Relaxed structures from a DFT study of the reaction SnH2* → Sn* + H2(g) (elimination from an adsorbed fragment; the group's H leaves with one of its own H atoms) bridging neighbouring atoms of two dimers in one row (Ge and Ge) on otherwise clean Si(001)-2×1, with its top layer of Ge

They can include metastable forms and reference structures, such as a clean host or a free molecule. Learned potentials proposed many of the starting structures, and made any amorphous part.

A slab (Ge16H34Si96Sn), relaxed in r2SCAN+rVV10 with the first 64 atoms held:
147
Lattice="15.3748 0 0 0 15.3748 0 0 0 25" pbc="T T F"
H 1.922 0.789 6
H 5.766 0.789 6
H 9.609 0.789 6
H 13.453 0.789 6
H 1.922 3.055 6
H 5.766 3.055 6
H 9.609 3.055 6
H 13.453 3.055 6
H 1.922 4.633 6
H 5.766 4.633 6
H 9.609 4.633 6
H 13.453 4.633 6
H 1.922 6.899 6
H 5.766 6.899 6
H 9.609 6.899 6
H 13.453 6.899 6
H 1.922 8.476 6
H 5.766 8.476 6
H 9.609 8.476 6
H 13.453 8.476 6
H 1.922 10.742 6
H 5.766 10.742 6
H 9.609 10.742 6
H 13.453 10.742 6
H 1.922 12.32 6
H 5.766 12.32 6
H 9.609 12.32 6
H 13.453 12.32 6
H 1.922 14.586 6
H 5.766 14.586 6
H 9.609 14.586 6
H 13.453 14.586 6
Si 1.922 1.922 6.968
Si 5.766 1.922 6.968
Si 9.609 1.922 6.968
Si 13.453 1.922 6.968
Si 1.922 5.766 6.968
Si 5.766 5.766 6.968
Si 9.609 5.766 6.968
Si 13.453 5.766 6.968
Si 1.922 9.609 6.968
Si 5.766 9.609 6.968
Si 9.609 9.609 6.968
Si 13.453 9.609 6.968
Si 1.922 13.453 6.968
Si 5.766 13.453 6.968
Si 9.609 13.453 6.968
Si 13.453 13.453 6.968
Si 0 1.922 8.327
Si 3.844 1.922 8.327
Si 7.687 1.922 8.327
Si 11.531 1.922 8.327
Si 0 5.766 8.327
Si 3.844 5.766 8.327
Si 7.687 5.766 8.327
Si 11.531 5.766 8.327
Si 0 9.609 8.327
Si 3.844 9.609 8.327
Si 7.687 9.609 8.327
Si 11.531 9.609 8.327
Si 0 13.453 8.327
Si 3.844 13.453 8.327
Si 7.687 13.453 8.327
Si 11.531 13.453 8.327
Si 3.863 -0.001 9.69
Si 15.327 0.001 9.68
Si 3.891 3.845 9.689
Si 7.674 3.842 9.692
Si 11.56 3.848 9.703
Si 15.345 3.845 9.692
Si 3.858 7.681 9.679
Si 7.652 7.69 9.686
Si 11.57 7.677 9.67
Si 15.334 7.684 9.681
Si 3.888 11.537 9.676
Si 7.666 11.533 9.673
Si 11.589 11.542 9.669
Si 15.362 11.531 9.684
Si 7.637 15.371 9.69
Si 11.534 15.37 9.689
Si 9.624 7.658 10.943
Si 9.637 11.554 10.926
Si 1.9 0.005 10.963
Si 1.936 3.848 10.964
Si 9.611 3.866 11.008
Si 1.905 7.687 10.967
Si 1.944 11.532 10.965
Si 9.58 15.367 10.988
Si 13.429 0.01 11.108
Si 5.79 3.847 11.127
Si 13.458 3.855 11.139
Si 5.743 7.671 11.104
Si 13.447 7.665 11.114
Si 5.778 11.543 11.105
Si 13.471 11.522 11.113
Si 5.747 15.372 11.136
Si 9.692 9.622 12.196
Si 1.915 1.925 12.299
Si 9.597 1.918 12.322
Si 1.908 5.766 12.306
Si 1.941 9.611 12.302
Si 9.522 13.425 12.322
Si 1.913 13.457 12.297
Si 9.613 5.793 12.357
Si 5.763 1.927 12.527
Si 13.445 1.918 12.523
Si 5.761 5.769 12.532
Si 5.751 9.602 12.458
Si 13.477 9.596 12.496
Si 5.762 13.447 12.537
Si 13.476 13.455 12.486
Si 13.401 5.768 12.553
Si 7.829 9.597 13.538
Si 11.463 13.446 13.737
Si 0.069 1.796 13.794
Si 7.754 1.813 13.816
Si 3.761 2.055 13.795
Si 11.454 2.051 13.817
Si 3.759 5.634 13.793
Si 0.051 5.898 13.791
Si 11.496 9.374 13.765
Si 0.086 9.468 13.786
Si 3.792 9.734 13.795
Si 3.757 13.323 13.791
Si 0.073 13.584 13.798
Si 11.402 5.794 13.851
Si 7.735 5.876 13.861
Si 7.732 13.518 13.872
Ge 2.902 0.001 14.603
Ge 10.49 0.046 14.641
Ge 0.92 3.852 14.605
Ge 2.915 7.687 14.608
Ge 10.635 11.403 14.591
Ge 0.93 11.523 14.597
Ge 8.677 3.84 14.655
Ge 8.498 7.849 15.043
Ge 8.185 11.43 15.039
Ge 0.52 0.005 15.41
Ge 3.304 3.845 15.41
Ge 11.05 3.889 15.373
Ge 0.528 7.684 15.409
Ge 11.04 7.653 15.408
Ge 3.315 11.529 15.403
Ge 8.126 15.371 15.43
Sn 7.482 9.543 16.86
H 5.758 9.616 16.921
H 8.08 9.691 18.47

A slab (Ge16H32Si96Sn), relaxed in r2SCAN+rVV10 with the first 64 atoms held:
145
Lattice="15.3748 0 0 0 15.3748 0 0 0 25" pbc="T T F"
H 1.922 0.789 6
H 5.766 0.789 6
H 9.609 0.789 6
H 13.453 0.789 6
H 1.922 3.055 6
H 5.766 3.055 6
H 9.609 3.055 6
H 13.453 3.055 6
H 1.922 4.633 6
H 5.766 4.633 6
H 9.609 4.633 6
H 13.453 4.633 6
H 1.922 6.899 6
H 5.766 6.899 6
H 9.609 6.899 6
H 13.453 6.899 6
H 1.922 8.476 6
H 5.766 8.476 6
H 9.609 8.476 6
H 13.453 8.476 6
H 1.922 10.742 6
H 5.766 10.742 6
H 9.609 10.742 6
H 13.453 10.742 6
H 1.922 12.32 6
H 5.766 12.32 6
H 9.609 12.32 6
H 13.453 12.32 6
H 1.922 14.586 6
H 5.766 14.586 6
H 9.609 14.586 6
H 13.453 14.586 6
Si 1.922 1.922 6.968
Si 5.766 1.922 6.968
Si 9.609 1.922 6.968
Si 13.453 1.922 6.968
Si 1.922 5.766 6.968
Si 5.766 5.766 6.968
Si 9.609 5.766 6.968
Si 13.453 5.766 6.968
Si 1.922 9.609 6.968
Si 5.766 9.609 6.968
Si 9.609 9.609 6.968
Si 13.453 9.609 6.968
Si 1.922 13.453 6.968
Si 5.766 13.453 6.968
Si 9.609 13.453 6.968
Si 13.453 13.453 6.968
Si 0 1.922 8.327
Si 3.844 1.922 8.327
Si 7.687 1.922 8.327
Si 11.531 1.922 8.327
Si 0 5.766 8.327
Si 3.844 5.766 8.327
Si 7.687 5.766 8.327
Si 11.531 5.766 8.327
Si 0 9.609 8.327
Si 3.844 9.609 8.327
Si 7.687 9.609 8.327
Si 11.531 9.609 8.327
Si 0 13.453 8.327
Si 3.844 13.453 8.327
Si 7.687 13.453 8.327
Si 11.531 13.453 8.327
Si 7.643 -0.001 9.692
Si 11.537 0 9.692
Si 15.323 0 9.686
Si 3.893 3.844 9.685
Si 7.674 3.846 9.686
Si 11.575 3.848 9.692
Si 15.359 3.844 9.684
Si 3.847 7.681 9.671
Si 7.646 7.686 9.68
Si 11.552 7.684 9.68
Si 15.326 7.685 9.681
Si 3.889 11.537 9.675
Si 7.677 11.531 9.682
Si 11.585 11.532 9.685
Si 15.362 11.535 9.678
Si 3.866 15.371 9.692
Si 1.9 -0.001 10.964
Si 1.943 3.844 10.964
Si 9.623 3.854 10.982
Si 1.899 7.688 10.963
Si 9.598 7.7 10.962
Si 1.944 11.539 10.956
Si 9.636 11.558 10.967
Si 9.584 15.363 10.991
Si 13.427 0.001 11.121
Si 5.79 3.832 11.121
Si 13.475 3.841 11.122
Si 5.734 7.666 11.084
Si 13.434 7.687 11.116
Si 5.781 11.549 11.097
Si 13.485 11.542 11.114
Si 5.753 15.356 11.135
Si 1.919 1.922 12.299
Si 9.606 1.929 12.312
Si 1.915 5.767 12.302
Si 9.593 5.794 12.319
Si 1.93 9.618 12.286
Si 9.671 9.625 12.278
Si 9.577 13.447 12.344
Si 1.923 13.453 12.306
Si 5.745 9.597 12.427
Si 5.765 1.911 12.519
Si 13.444 1.921 12.522
Si 5.743 5.761 12.507
Si 13.456 5.765 12.515
Si 13.481 9.616 12.497
Si 5.798 13.436 12.549
Si 13.442 13.457 12.521
Si 7.764 9.576 13.619
Si 0.07 1.793 13.792
Si 7.753 1.759 13.806
Si 3.766 2.036 13.789
Si 11.448 2.042 13.805
Si 3.762 5.621 13.795
Si 11.458 5.633 13.798
Si 7.724 5.841 13.804
Si 0.073 5.897 13.801
Si 0.094 9.487 13.782
Si 3.791 9.725 13.76
Si 11.501 9.801 13.781
Si 3.783 13.312 13.79
Si 11.448 13.314 13.803
Si 0.07 13.582 13.794
Si 7.786 13.467 13.863
Ge 0.931 3.842 14.606
Ge 8.621 3.798 14.632
Ge 2.931 7.684 14.598
Ge 10.714 7.733 14.582
Ge 0.946 11.536 14.607
Ge 2.91 15.357 14.602
Ge 10.577 15.36 14.61
Ge 8.463 11.484 15.084
Ge 8.298 7.734 15.207
Ge 0.528 0 15.404
Ge 3.316 3.828 15.407
Ge 11.008 3.842 15.418
Ge 0.544 7.699 15.403
Ge 3.352 11.506 15.388
Ge 11.012 11.528 15.429
Ge 8.205 15.336 15.403
Sn 6.714 9.796 16.179
